Relaxed structures from a DFT study of a Si dangling bond (backed by three O) near the interface of SiO2 on Si0.75Ge0.25(001) strained to Si

They can include metastable forms and reference structures, such as a clean host or a free molecule. Learned potentials proposed many of the starting structures, and made any amorphous part.

A reaction's end (Ge20H7O69Si113, net moment 1 μB), relaxed in r2SCAN:
209
Lattice="10.8886 0 0 0 10.8886 0 0.5327 0.1803 30.2467" pbc="T T T"
O 8.333 2.701 0.246
O 2.814 8.183 0.167
Si 4.409 4.114 0.637
Si 1.666 7.083 0.631
Si 3.939 9.308 0.632
Si 1.292 1.275 0.711
Si 9.157 9.097 0.736
Si 7.251 1.561 0.757
Si 9.455 3.764 0.832
Si 7.463 7.372 0.751
Si 2.825 5.402 1.865
Si 5.59 8.194 1.938
Si 2.833 0.033 1.971
Si 8.335 5.518 1.957
Si 0.1 8.2 1.977
Si 5.691 2.768 2.051
Si 8.297 10.842 2.083
Si 0.052 2.595 2.181
Si 4.221 1.401 3.322
Si 1.504 4.06 3.325
Si 4.216 6.77 3.265
Si 1.477 9.551 3.348
Si 7.011 4.148 3.393
Si 9.703 6.799 3.377
Si 6.859 9.544 3.402
Si 9.615 1.267 3.517
Si 2.882 2.752 4.712
Ge 5.545 5.441 4.745
Si 2.878 8.168 4.654
Si 8.3 8.182 4.709
Si 8.317 2.75 4.777
Ge 0.144 5.406 4.761
Ge 0.128 10.816 4.842
Ge 5.516 10.906 4.783
Ge 1.541 6.83 6.128
Ge 6.95 6.836 6.146
Si 4.161 9.498 6.138
Ge 1.523 1.391 6.151
Ge 6.935 1.406 6.173
Si 4.197 4.074 6.155
Si 9.666 4.054 6.178
Si 9.614 9.471 6.19
Si 5.552 2.752 7.548
Si 2.874 5.443 7.538
Si 8.308 5.425 7.521
Si 11.008 8.149 7.53
Si 5.548 8.191 7.527
Si 2.849 10.869 7.53
Si 8.297 10.882 7.544
Si 11.02 2.722 7.557
Si 4.188 1.377 8.87
Si 9.641 1.367 8.915
Si 1.518 4.067 8.892
Si 6.952 4.08 8.899
Si 4.208 6.827 8.908
Si 9.656 6.787 8.881
Si 1.481 9.511 8.886
Si 6.919 9.533 8.893
Si 8.298 8.159 10.218
Si 2.885 2.736 10.269
Si 8.302 2.743 10.291
Ge 5.575 5.435 10.29
Ge 11.007 5.4 10.271
Si 2.852 8.197 10.274
Ge 5.527 10.907 10.269
Ge 10.998 10.857 10.294
Si 9.597 9.471 11.644
Ge 1.534 1.369 11.679
Ge 6.891 1.414 11.702
Si 4.22 4.065 11.693
Si 9.657 4.061 11.703
Ge 1.515 6.79 11.673
Ge 6.978 6.83 11.696
Si 4.166 9.565 11.681
Si 11.04 2.717 13.047
Si 10.938 8.103 13.006
Si 5.556 8.234 12.996
Si 8.223 10.822 12.985
Si 2.912 5.43 13.068
Si 8.336 5.43 13.095
Si 2.859 10.903 13.134
Si 5.536 2.78 13.163
Si 9.605 1.288 14.248
Si 1.419 9.43 14.314
Si 1.555 4.056 14.407
Si 4.268 6.885 14.371
Si 6.876 9.528 14.428
Si 6.975 4.135 14.503
Si 9.647 6.801 14.496
Si 4.183 1.417 14.563
Si 10.896 10.753 15.583
Si 8.371 2.65 15.699
Si 2.806 8.159 15.7
Ge 11.09 5.413 15.814
Ge 5.769 5.742 15.844
Si 8.27 8.22 15.8
Si 3.024 2.973 15.945
Ge 5.576 10.914 15.91
O 1.072 0.891 16.293
Si 10.073 3.622 16.975
Si 4.208 4.602 17.083
Si 1.815 6.574 17.12
Si 3.953 9.608 17.103
Si 9.416 9.759 17.09
Si 7.297 1.162 17.152
Si 0.805 2.011 17.436
O 2.314 2.626 17.446
Ge 6.937 7.188 17.5
O 3.028 5.606 17.651
O 8.367 10.906 17.65
H 3.02 10.535 17.801
H 9.648 3.987 18.338
O 5.017 3.978 18.351
O 1.107 7.218 18.436
O 9.993 8.969 18.409
O 6.804 2.013 18.456
Si 5.344 8.573 18.623
O 11.182 1.218 18.752
Si 6.323 3.414 19.108
O 7.55 4.483 19.139
O 9.592 6.421 19.184
Si 10.631 7.677 19.162
Si 8.009 6.036 19.374
O 5.93 9.879 19.456
O 4.79 7.54 19.784
Si 10.912 1.266 20.341
O 5.855 3.134 20.613
O 9.326 1.224 20.724
O 11.036 8.152 20.654
O 0.677 2.636 20.86
O 4.634 0.823 21.009
O 7.742 6.34 20.96
Si 5.631 10.445 20.951
O 0.687 10.802 20.956
O 3.262 3.015 21.226
Si 4.584 7.697 21.39
Si 4.713 2.377 21.463
O 1.589 5.003 21.608
Si 10.913 9.463 21.591
O 7.026 10.947 21.566
O 3.056 7.295 21.73
Si 8.585 0.288 21.835
Si 1.779 3.383 21.767
O 4.935 9.234 21.784
O 9.33 9.739 21.83
O 5.547 6.721 22.24
Si 7.042 6.137 22.414
Si 2.325 6.101 22.541
O 7 4.578 22.874
O 5.202 2.566 22.998
O 0.754 9.195 22.995
O 8.735 0.975 23.282
O 1.504 2.853 23.266
O 3.458 5.267 23.344
O 1.315 6.72 23.633
O 7.786 6.981 23.582
Si 6.205 3.53 23.832
H 1.974 3.233 24.015
Si 0.681 8.104 24.174
O 10.056 7.8 24.593
Si 8.075 1.218 24.73
O 7.199 2.579 24.679
H 2.919 0.66 24.789
O 5.343 4.404 24.892
Si 3.909 5.136 24.88
Si 8.602 7.242 24.956
O 7.162 10.815 25.14
H 3.475 0.672 25.282
O 1.487 8.714 25.428
O 2.752 4.201 25.536
O 4.002 6.592 25.564
O 9.3 1.439 25.762
O 8.732 5.835 25.765
O 7.918 8.375 25.898
O 5.398 8.857 25.962
Si 6.852 9.572 26.147
O 0.742 2.707 26.377
Si 4.516 7.678 26.655
Si 2.019 3.58 26.836
Si 10.146 2.244 26.871
Si 1.641 8.632 27.05
O 9.348 3.618 27.218
Si 8.956 5.194 27.237
O 3.235 8.392 27.343
O 3.086 2.639 27.597
O 6.913 10.201 27.645
O 5.26 4.163 27.651
O 5.402 6.844 27.74
O 1.113 10.028 27.726
O 1.608 4.82 27.783
O 5.345 1.454 27.971
O 10.148 6.034 27.974
O 10.347 1.209 28.11
O 7.581 5.353 28.06
Si 4.546 2.83 28.256
Si 5.999 5.455 28.323
Si 6.138 0.245 28.718
Si 0.572 5.535 28.793
Si 11.031 10.787 28.788
O 9.94 9.743 29.401
O 1.38 6.719 29.548
O 5.102 10.196 29.541
H 7.707 7.319 29.563
O 7.209 0.952 29.694
O 4.419 3.122 29.847
O 10.94 4.43 29.845
O 5.742 5.383 29.931
H 2.35 2.417 29.988
O 0.976 0.348 30.094

A reaction's end (Ge20H7O69Si113, net moment 1 μB), relaxed in r2SCAN:
209
Lattice="10.8886 0 0 0 10.8886 0 0.5327 0.1803 30.2467" pbc="T T T"
O 2.81 8.199 0.15
O 8.323 2.711 0.244
Si 4.399 4.118 0.632
Si 1.652 7.103 0.592
Si 3.931 9.321 0.625
Si 1.277 1.282 0.707
Si 9.138 9.106 0.743
Si 7.245 1.567 0.758
Si 9.438 3.781 0.832
Si 7.448 7.38 0.755
Si 2.808 5.417 1.842
Si 5.576 8.205 1.938
Si 2.822 0.042 1.966
Si 5.678 2.772 2.049
Si 8.317 5.526 1.962
Si 0.091 8.205 1.962
Si 8.286 10.852 2.091
Si 0.042 2.61 2.174
Si 4.21 1.406 3.321
Si 1.496 4.074 3.314
Si 4.199 6.778 3.254
Si 1.465 9.556 3.338
Si 6.995 4.153 3.392
Si 9.695 6.808 3.371
Si 6.846 9.553 3.403
Si 9.607 1.28 3.515
Si 2.865 8.175 4.649
Si 2.871 2.763 4.706
Ge 5.528 5.449 4.739
Si 8.291 8.19 4.705
Si 8.306 2.759 4.775
Ge 0.135 5.413 4.755
Ge 0.119 10.823 4.836
Ge 5.503 10.914 4.784
Ge 1.514 1.398 6.146
Ge 1.53 6.837 6.125
Ge 6.939 6.842 6.14
Si 4.148 9.503 6.136
Ge 6.925 1.413 6.171
Si 4.185 4.081 6.152
Si 9.657 4.062 6.175
Si 9.604 9.48 6.186
Si 5.541 2.76 7.546
Si 2.863 5.449 7.536
Si 8.297 5.432 7.517
Si 5.537 8.196 7.523
Si 10.998 8.156 7.527
Si 2.838 10.876 7.527
Si 8.286 10.889 7.542
Si 11.009 2.728 7.553
Si 4.178 1.383 8.868
Si 9.632 1.372 8.913
Si 1.507 4.072 8.89
Si 6.942 4.086 8.896
Si 4.198 6.833 8.906
Si 9.645 6.793 8.878
Si 1.47 9.517 8.884
Si 6.909 9.538 8.89
Si 8.288 8.165 10.216
Si 2.874 2.741 10.268
Si 8.292 2.748 10.289
Ge 5.566 5.441 10.288
Ge 10.996 5.405 10.268
Si 2.843 8.203 10.272
Ge 5.517 10.912 10.267
Ge 10.988 10.862 10.293
Si 9.587 9.475 11.644
Ge 1.525 1.374 11.678
Ge 6.883 1.418 11.701
Si 4.211 4.07 11.692
Si 9.648 4.066 11.702
Ge 1.506 6.795 11.671
Ge 6.969 6.835 11.695
Si 4.157 9.57 11.68
Si 11.03 2.72 13.047
Si 10.928 8.106 13.006
Si 5.548 8.239 12.996
Si 8.215 10.826 12.985
Si 2.903 5.435 13.067
Si 8.327 5.434 13.095
Si 2.85 10.907 13.133
Si 5.528 2.784 13.16
Si 9.597 1.291 14.251
Si 1.41 9.434 14.314
Si 1.546 4.06 14.407
Si 4.259 6.89 14.371
Si 6.87 9.531 14.429
Si 6.968 4.138 14.502
Si 9.638 6.803 14.498
Si 4.175 1.422 14.56
Si 10.887 10.754 15.586
Si 8.364 2.654 15.702
Si 2.796 8.162 15.7
Ge 11.081 5.414 15.817
Ge 5.76 5.744 15.841
Si 8.262 8.222 15.803
Si 3.015 2.976 15.944
Ge 5.569 10.92 15.907
O 1.064 0.892 16.297
Si 10.067 3.62 16.982
Si 4.199 4.606 17.081
Si 1.806 6.578 17.121
Si 3.947 9.615 17.096
Si 9.408 9.76 17.096
Si 7.289 1.166 17.154
Si 0.8 2.009 17.443
O 2.308 2.628 17.445
Ge 6.929 7.184 17.5
O 3.019 5.61 17.65
O 8.36 10.909 17.652
H 3.016 10.54 17.801
O 5.008 3.982 18.349
H 9.638 3.988 18.343
O 1.097 7.222 18.438
O 9.985 8.973 18.418
O 6.794 2.015 18.458
Si 5.332 8.57 18.613
O 11.193 1.212 18.763
Si 6.31 3.415 19.111
O 7.539 4.482 19.149
O 9.584 6.424 19.19
Si 10.624 7.68 19.169
Si 8.002 6.035 19.379
O 5.93 9.864 19.454
O 4.753 7.541 19.764
Si 10.912 1.25 20.351
O 5.834 3.132 20.613
O 9.322 1.195 20.717
O 11.035 8.148 20.662
O 0.661 2.624 20.882
O 4.639 0.809 21.004
O 7.737 6.34 20.967
Si 5.631 10.427 20.95
O 0.692 10.793 20.974
O 3.246 2.988 21.246
Si 4.557 7.685 21.372
Si 4.704 2.361 21.467
O 1.58 4.99 21.62
Si 10.922 9.453 21.612
O 7.028 10.915 21.573
O 3.032 7.287 21.725
Si 8.585 0.27 21.839
Si 1.766 3.369 21.785
O 4.925 9.217 21.777
O 9.34 9.727 21.859
O 5.515 6.69 22.202
Si 7.012 6.125 22.407
Si 2.321 6.09 22.548
O 6.985 4.566 22.866
O 5.204 2.541 23
O 0.771 9.177 23.013
O 8.733 0.981 23.275
O 1.488 2.853 23.289
O 3.462 5.259 23.341
H 2.993 0.332 23.541
O 7.706 6.98 23.596
O 1.329 6.705 23.659
Si 6.2 3.515 23.831
H 1.954 3.248 24.034
Si 0.658 8.075 24.186
O 10.014 7.76 24.502
Si 8.082 1.218 24.727
O 7.201 2.576 24.681
O 5.335 4.381 24.893
Si 3.91 5.131 24.879
Si 8.574 7.23 24.938
O 7.177 10.81 25.139
O 2.741 4.212 25.537
O 1.365 8.63 25.51
O 4.027 6.586 25.558
O 8.711 5.822 25.746
O 9.311 1.441 25.754
O 7.942 8.374 25.904
O 5.424 8.841 25.943
Si 6.87 9.568 26.144
H 2.823 10.617 26.094
O 0.748 2.7 26.383
Si 4.531 7.675 26.649
Si 2.138 9.452 26.666
Si 2.024 3.579 26.84
Si 10.146 2.245 26.871
O 9.347 3.62 27.215
Si 8.958 5.199 27.221
O 3.241 8.416 27.293
O 3.104 2.63 27.574
O 5.274 4.169 27.649
O 6.914 10.198 27.644
O 1.618 4.8 27.807
O 5.394 6.849 27.756
O 1.078 9.969 27.777
O 10.17 6.043 27.921
O 5.361 1.462 27.966
O 10.343 1.206 28.106
O 7.592 5.37 28.059
Si 4.556 2.834 28.248
Si 6.009 5.46 28.327
Si 6.144 0.248 28.715
Si 0.57 5.547 28.781
Si 11.012 10.781 28.799
O 9.903 9.761 29.411
O 1.371 6.751 29.503
O 5.094 10.21 29.532
H 7.698 7.33 29.566
O 7.214 0.949 29.695
O 4.41 3.129 29.836
O 10.909 4.47 29.845
O 5.752 5.379 29.933
H 2.334 2.411 29.969
O 0.954 0.349 30.105

A reaction's end (Ge20H7O69Si113, net moment 1 μB), relaxed in r2SCAN:
209
Lattice="10.8886 0 0 0 10.8886 0 0.5327 0.1803 30.2467" pbc="T T T"
O 8.32 2.704 0.247
O 2.806 8.192 0.153
Si 4.396 4.114 0.636
Si 1.648 7.097 0.594
Si 3.928 9.314 0.629
Si 1.274 1.277 0.71
Si 7.241 1.562 0.762
Si 9.435 3.775 0.833
Si 7.443 7.374 0.761
Si 9.128 9.102 0.754
Si 2.804 5.412 1.845
Si 5.571 8.199 1.943
Si 2.818 0.036 1.969
Si 8.314 5.52 1.965
Si 0.087 8.2 1.964
Si 5.675 2.768 2.052
Si 8.279 10.848 2.1
Si 0.038 2.605 2.176
Si 4.207 1.401 3.323
Si 1.493 4.068 3.317
Si 4.195 6.772 3.259
Si 1.462 9.55 3.341
Si 6.992 4.147 3.397
Si 9.692 6.803 3.374
Si 6.84 9.547 3.41
Si 9.604 1.276 3.52
Si 2.868 2.757 4.709
Ge 5.526 5.443 4.742
Si 2.861 8.169 4.653
Si 8.288 8.184 4.709
Si 8.303 2.754 4.78
Ge 0.132 5.408 4.759
Ge 0.116 10.817 4.839
Ge 5.498 10.909 4.789
Ge 1.511 1.392 6.149
Ge 1.527 6.831 6.129
Ge 6.936 6.836 6.144
Si 4.144 9.497 6.14
Ge 6.922 1.407 6.175
Si 4.183 4.075 6.155
Si 9.654 4.057 6.179
Si 9.601 9.474 6.189
Si 5.539 2.754 7.549
Si 2.861 5.443 7.539
Si 8.294 5.427 7.521
Si 5.535 8.191 7.526
Si 10.995 8.15 7.53
Si 2.835 10.87 7.531
Si 8.284 10.883 7.545
Si 11.007 2.722 7.557
Si 4.176 1.377 8.871
Si 9.629 1.366 8.916
Si 1.505 4.066 8.893
Si 6.94 4.08 8.9
Si 4.196 6.827 8.909
Si 9.643 6.787 8.881
Si 1.468 9.511 8.888
Si 6.907 9.532 8.894
Si 8.286 8.159 10.219
Si 2.873 2.736 10.27
Si 8.291 2.743 10.292
Ge 5.564 5.436 10.291
Ge 10.994 5.399 10.271
Si 2.841 8.197 10.275
Ge 5.515 10.906 10.269
Ge 10.986 10.856 10.297
Si 9.586 9.469 11.646
Ge 1.524 1.368 11.68
Ge 6.881 1.412 11.703
Si 4.209 4.064 11.695
Si 9.647 4.06 11.705
Ge 1.504 6.788 11.674
Ge 6.968 6.828 11.698
Si 4.156 9.564 11.683
Si 11.03 2.715 13.05
Si 10.926 8.099 13.009
Si 5.547 8.233 12.998
Si 8.214 10.82 12.987
Si 2.901 5.428 13.07
Si 8.326 5.428 13.098
Si 2.849 10.901 13.136
Si 5.527 2.779 13.163
Si 9.597 1.284 14.251
Si 1.409 9.427 14.316
Si 1.545 4.054 14.411
Si 4.259 6.883 14.373
Si 6.87 9.524 14.431
Si 6.967 4.131 14.505
Si 9.637 6.796 14.502
Si 4.174 1.416 14.563
Si 10.887 10.748 15.588
Si 8.366 2.647 15.702
Si 2.795 8.156 15.701
Ge 11.081 5.407 15.822
Ge 5.76 5.738 15.844
Si 8.262 8.217 15.807
Si 3.015 2.97 15.948
Ge 5.569 10.915 15.908
O 1.064 0.888 16.295
Si 10.067 3.612 16.986
Si 4.198 4.6 17.084
Si 1.805 6.573 17.125
Si 3.945 9.61 17.096
Si 9.41 9.754 17.1
Si 7.29 1.159 17.153
Si 0.801 2 17.446
O 2.308 2.619 17.449
Ge 6.928 7.18 17.502
O 3.018 5.604 17.653
O 8.36 10.903 17.654
H 3.014 10.535 17.801
H 9.636 3.979 18.347
O 5.009 3.979 18.352
O 1.098 7.218 18.442
O 9.986 8.969 18.423
O 6.797 2.012 18.455
Si 5.328 8.565 18.614
O 11.194 1.197 18.762
Si 6.314 3.411 19.109
O 7.541 4.48 19.15
O 9.585 6.42 19.192
Si 10.626 7.676 19.174
Si 8.002 6.033 19.381
O 5.926 9.857 19.457
O 4.744 7.535 19.761
Si 10.914 1.237 20.35
O 5.842 3.121 20.611
O 9.324 1.181 20.716
O 11.036 8.141 20.668
O 0.663 2.612 20.878
O 4.642 0.799 21.017
O 7.738 6.34 20.969
Si 5.631 10.415 20.956
O 0.696 10.782 20.978
O 3.251 2.98 21.234
Si 4.552 7.674 21.37
Si 4.708 2.355 21.463
O 1.581 4.975 21.616
Si 10.928 9.444 21.621
O 7.031 10.898 21.576
O 3.026 7.277 21.726
Si 8.587 0.26 21.843
Si 1.771 3.355 21.78
O 4.924 9.203 21.78
O 9.347 9.719 21.872
O 5.508 6.672 22.193
Si 7.008 6.12 22.405
Si 2.316 6.077 22.545
O 6.992 4.56 22.864
O 5.205 2.544 22.995
O 0.78 9.167 23.022
O 8.731 0.979 23.274
O 1.502 2.831 23.281
O 3.458 5.249 23.342
O 7.687 6.977 23.6
O 1.316 6.686 23.651
Si 6.203 3.514 23.83
H 1.971 3.218 24.028
Si 0.648 8.056 24.184
O 10 7.751 24.485
H 4.087 1.101 24.743
Si 8.081 1.213 24.727
O 7.198 2.57 24.682
O 5.338 4.382 24.89
Si 3.91 5.125 24.879
Si 8.563 7.225 24.938
O 7.177 10.805 25.138
H 3.714 0.732 25.271
O 2.747 4.203 25.542
O 1.347 8.582 25.527
O 4.026 6.582 25.555
O 8.705 5.819 25.747
O 9.309 1.436 25.754
O 7.938 8.371 25.906
O 5.42 8.838 25.947
Si 6.866 9.565 26.146
O 0.747 2.695 26.381
Si 4.531 7.666 26.649
Si 2.12 9.429 26.676
Si 2.022 3.573 26.841
Si 10.146 2.242 26.869
O 9.347 3.617 27.212
Si 8.955 5.194 27.221
O 3.237 8.397 27.306
O 3.095 2.627 27.587
O 6.912 10.196 27.645
O 5.269 4.16 27.652
O 1.61 4.797 27.803
O 5.396 6.84 27.753
O 1.05 9.937 27.79
O 10.165 6.04 27.924
O 5.354 1.455 27.975
O 10.341 1.203 28.105
O 7.589 5.359 28.062
Si 4.55 2.828 28.254
Si 6.006 5.451 28.329
Si 6.141 0.241 28.719
Si 0.565 5.542 28.781
Si 10.997 10.778 28.808
O 9.883 9.768 29.423
O 1.367 6.744 29.506
O 5.094 10.199 29.536
H 7.694 7.325 29.571
O 7.21 0.943 29.7
O 4.407 3.124 29.842
O 10.905 4.464 29.845
O 5.748 5.375 29.935
H 2.331 2.407 29.974
O 0.95 0.345 30.105

A reaction's end (Ge20H7O69Si113, net moment 1 μB), relaxed in r2SCAN:
209
Lattice="10.8886 0 0 0 10.8886 0 0.5327 0.1803 30.2467" pbc="T T T"
H 1.465 2.426 0.035
Si 1.749 0.982 0.12
O 2.846 8.187 0.173
O 8.37 2.692 0.262
Si 4.376 4.093 0.636
Si 1.676 7.096 0.601
Si 9.132 9.081 0.748
Si 3.991 9.278 0.678
Si 7.277 1.557 0.756
Si 9.49 3.753 0.845
Si 7.461 7.343 0.776
Si 2.817 5.409 1.862
Si 2.839 0.025 1.974
Si 5.69 2.756 2.033
Si 8.346 5.496 1.976
Si 0.097 8.193 1.957
Si 5.611 8.16 1.989
Si 8.297 10.833 2.096
Si 0.046 2.657 2.271
Si 4.224 1.402 3.317
Si 4.208 6.755 3.285
Si 1.46 9.552 3.331
Si 1.519 4.085 3.356
Si 7.005 4.131 3.392
Si 9.711 6.798 3.381
Si 6.866 9.544 3.427
Si 9.625 1.253 3.521
Si 2.893 2.754 4.722
Si 2.87 8.175 4.652
Si 8.311 8.179 4.723
Si 8.317 2.741 4.778
Ge 0.147 5.422 4.787
Ge 5.545 5.424 4.755
Ge 5.508 10.907 4.792
Ge 0.13 10.807 4.852
Ge 1.544 6.846 6.148
Ge 6.952 6.829 6.15
Si 4.156 9.496 6.142
Ge 1.527 1.388 6.153
Ge 6.931 1.403 6.184
Si 9.665 4.05 6.18
Si 4.202 4.067 6.174
Si 9.617 9.468 6.206
Si 2.875 5.444 7.547
Si 8.307 5.419 7.528
Si 5.546 8.185 7.528
Si 2.848 10.866 7.538
Si 5.553 2.747 7.566
Si 11.019 2.717 7.559
Si 11.009 8.153 7.552
Si 8.294 10.879 7.553
Si 4.186 1.371 8.882
Si 9.641 1.363 8.922
Si 1.516 4.063 8.897
Si 6.954 4.076 8.911
Si 4.21 6.824 8.917
Si 9.654 6.781 8.89
Si 1.482 9.513 8.902
Si 6.917 9.526 8.898
Si 8.295 8.153 10.226
Si 2.882 2.732 10.277
Si 8.303 2.738 10.301
Ge 5.575 5.432 10.3
Ge 11.005 5.393 10.28
Si 2.854 8.193 10.284
Ge 5.525 10.899 10.277
Ge 10.996 10.856 10.307
Ge 1.532 1.368 11.691
Ge 6.891 1.408 11.709
Si 4.218 4.061 11.701
Si 9.657 4.056 11.715
Ge 1.514 6.784 11.68
Ge 6.977 6.825 11.706
Si 9.594 9.466 11.652
Si 4.165 9.56 11.693
Si 10.934 8.095 13.012
Si 5.555 8.229 13.007
Si 8.221 10.815 12.994
Si 11.037 2.712 13.061
Si 2.91 5.424 13.076
Si 8.334 5.424 13.105
Si 2.857 10.898 13.143
Si 5.535 2.775 13.168
Si 9.601 1.281 14.259
Si 1.414 9.424 14.32
Si 1.552 4.052 14.419
Si 4.265 6.879 14.38
Si 6.876 9.522 14.438
Si 6.973 4.128 14.511
Si 9.645 6.794 14.507
Si 4.181 1.414 14.569
Si 10.893 10.745 15.593
Si 8.369 2.644 15.71
Si 2.799 8.151 15.706
Ge 11.087 5.407 15.827
Si 8.27 8.215 15.811
Ge 5.767 5.734 15.851
Ge 5.574 10.912 15.913
Si 3.022 2.969 15.954
O 1.071 0.887 16.295
Si 10.072 3.612 16.989
Si 4.203 4.6 17.091
Si 1.809 6.572 17.133
Si 3.949 9.606 17.098
Si 9.414 9.754 17.104
Si 7.292 1.157 17.161
Si 0.805 1.999 17.445
O 2.313 2.618 17.455
Ge 6.937 7.177 17.506
O 3.023 5.604 17.66
O 8.364 10.901 17.66
H 3.019 10.53 17.806
O 5.012 3.977 18.359
H 9.644 3.977 18.352
O 1.1 7.216 18.449
O 9.987 8.966 18.427
O 6.795 2.007 18.464
Si 5.338 8.564 18.612
O 11.192 1.195 18.758
Si 6.315 3.408 19.117
O 7.544 4.474 19.152
O 9.586 6.419 19.203
Si 10.627 7.675 19.18
Si 8.004 6.027 19.389
O 5.926 9.865 19.449
O 4.768 7.533 19.765
Si 10.907 1.246 20.345
O 5.84 3.125 20.62
O 9.316 1.193 20.708
O 11.033 8.147 20.673
O 0.654 2.625 20.865
Si 5.622 10.429 20.943
O 4.627 0.809 20.998
O 7.734 6.324 20.977
O 0.686 10.793 20.979
O 3.24 2.994 21.216
Si 4.56 7.687 21.37
Si 4.693 2.361 21.459
O 1.575 4.991 21.604
Si 10.916 9.454 21.619
O 7.019 10.918 21.563
O 3.031 7.289 21.709
Si 8.576 0.272 21.831
Si 1.762 3.371 21.765
O 4.917 9.221 21.771
O 9.334 9.73 21.86
O 5.518 6.703 22.213
Si 7.006 6.117 22.417
Si 2.317 6.092 22.529
O 6.959 4.558 22.877
O 5.17 2.539 22.998
O 0.764 9.182 23.021
O 8.715 0.991 23.264
O 1.495 2.848 23.267
O 3.464 5.264 23.32
O 1.327 6.704 23.642
O 7.714 6.959 23.607
Si 6.169 3.506 23.836
H 1.939 3.262 24.015
Si 0.66 8.07 24.184
O 10.019 7.75 24.509
Si 8.064 1.214 24.718
O 7.165 2.56 24.682
O 5.304 4.369 24.901
Si 3.889 5.137 24.864
Si 8.582 7.216 24.948
O 7.177 10.794 25.131
O 2.697 4.234 25.506
O 4.015 6.589 25.548
O 1.38 8.612 25.506
O 9.298 1.456 25.732
O 8.725 5.814 25.764
O 7.946 8.363 25.908
O 5.429 8.826 25.961
Si 6.875 9.557 26.147
H 2.806 10.612 26.125
O 0.738 2.695 26.39
Si 4.527 7.659 26.655
Si 2.131 9.433 26.678
Si 2.015 3.585 26.82
Si 10.133 2.237 26.865
O 9.343 3.612 27.233
Si 8.964 5.193 27.241
O 3.241 8.405 27.305
O 3.12 2.644 27.517
O 6.935 10.194 27.64
O 5.312 4.116 27.669
O 1.626 4.799 27.802
O 5.378 6.808 27.752
O 1.047 9.925 27.78
O 10.177 6.032 27.948
O 5.346 1.421 28.01
O 10.31 1.165 28.073
O 7.597 5.372 28.076
Si 4.546 2.804 28.254
Si 6.011 5.43 28.334
Si 6.18 0.225 28.737
Si 0.59 5.541 28.791
Si 10.965 10.744 28.784
H 3.141 0.774 29.224
O 9.861 9.729 29.408
O 1.402 6.743 29.508
H 7.678 7.306 29.592
O 5.209 10.147 29.6
O 7.264 0.964 29.674
O 4.333 3.118 29.84
O 10.95 4.46 29.86
O 5.736 5.347 29.937
O 0.878 0.349 30.101
